Relaxed point defects in OsAs2 (Pnnm)

Each is one defect in a periodic cell, named by the atoms that it adds and removes. Nearby atoms may have rearranged, and its site needn't be the most stable one. Unless it was free, the lattice is the bulk crystal's, which may come from another functional.

One interstitial H atom (As32HOs16, charge +1), relaxed in r2SCAN+rVV10:
49
Lattice="-5.41 -6.1938 6.056 5.41 -6.1938 6.056 -5.41 6.1938 6.056" pbc="T T T"
As -0.924 -2.26 3.034
Os -2.711 -3.093 4.542
As -3.63 -0.824 4.537
As -1.79 0.831 4.552
Os 0.004 -6.182 6.055
As -4.494 -3.908 6.056
As 0.918 -3.91 6.056
As -0.923 -2.263 6.055
Os -5.407 -0.003 6.055
As -4.426 2.218 6.056
As -3.624 -7.013 7.578
As 1.777 -7.009 7.579
As -1.787 -5.359 7.564
Os -2.71 -3.093 7.569
As -3.63 -0.824 7.573
As -1.79 0.831 7.56
As 3.612 -5.318 7.655
As -0.918 -8.453 9.08
Os -5.411 -6.185 9.082
Os -0.007 -6.183 9.083
As -4.49 -3.914 9.086
As 0.91 -3.908 9.083
As -6.327 -2.259 9.086
As -0.925 -2.259 9.076
Os -5.417 0.01 9.083
As -4.5 2.286 9.084
As -1.798 0.875 10.514
Os -2.707 -9.272 10.592
As -3.626 -7.005 10.601
As -1.789 -5.364 10.596
Os -8.118 -3.088 10.597
Os -2.701 -3.09 10.597
As -9.034 -0.819 10.587
As -3.632 -0.814 10.587
As -7.197 0.835 10.603
As -0.931 -8.459 12.111
Os -5.414 -6.183 12.111
As -4.493 -3.909 12.112
As -0.875 -2.397 12.11
As -6.329 -2.257 12.111
H -1.573 -0.591 12.12
Os -0.046 -0.014 12.112
Os -2.707 -9.272 13.631
As -3.626 -7.005 13.621
As -1.789 -5.364 13.627
Os -8.118 -3.088 13.625
Os -2.701 -3.09 13.626
Os -5.411 -6.185 15.14
As -4.49 -3.914 15.137

One interstitial H atom (As32HOs16, atomic moments summing to 0.8 μB), relaxed in r2SCAN+rVV10:
49
Lattice="-5.41 -6.1938 6.056 5.41 -6.1938 6.056 -5.41 6.1938 6.056" pbc="T T T"
As -0.912 -2.25 3.05
Os -2.704 -3.087 4.543
As -3.62 -0.814 4.543
As -1.795 0.83 4.563
H -3.815 -5.636 6
As -4.531 -3.796 6.043
Os 0.003 -6.185 6.058
As 0.933 -3.917 6.061
As -0.914 -2.264 6.061
Os -5.407 0.022 6.058
As -4.476 2.289 6.054
As 1.809 -6.996 7.566
As -1.785 -5.372 7.581
As 3.685 -5.369 7.581
Os -2.711 -3.093 7.571
As -3.616 -0.812 7.571
As -1.778 0.837 7.567
As -3.661 -7.034 7.651
As -0.91 -8.459 9.077
Os 0.013 -6.185 9.081
As -4.481 -3.927 9.11
As 0.931 -3.916 9.075
As -6.309 -2.272 9.086
As -0.917 -2.26 9.076
Os -5.394 0.009 9.083
As -4.487 2.283 9.089
Os -5.403 -6.185 9.201
As -9.002 -0.859 10.488
Os -2.694 -9.279 10.598
As -3.596 -7.005 10.621
As -1.769 -5.348 10.597
Os -8.107 -3.096 10.592
Os -2.691 -3.08 10.6
As -3.618 -0.817 10.603
As -7.176 0.835 10.585
As -1.791 0.84 10.574
As -0.968 -8.399 12.11
Os -5.4 -6.185 12.12
As -4.477 -3.911 12.118
As -6.327 -2.264 12.116
As -0.906 -2.255 12.097
Os -2.681 -9.285 13.625
As -3.612 -7.011 13.611
As -1.77 -5.348 13.63
Os -8.119 -3.089 13.629
Os -2.684 -3.074 13.626
Os -5.401 -6.183 15.136
As -4.476 -3.914 15.128
Os -5.359 -6.158 18.064
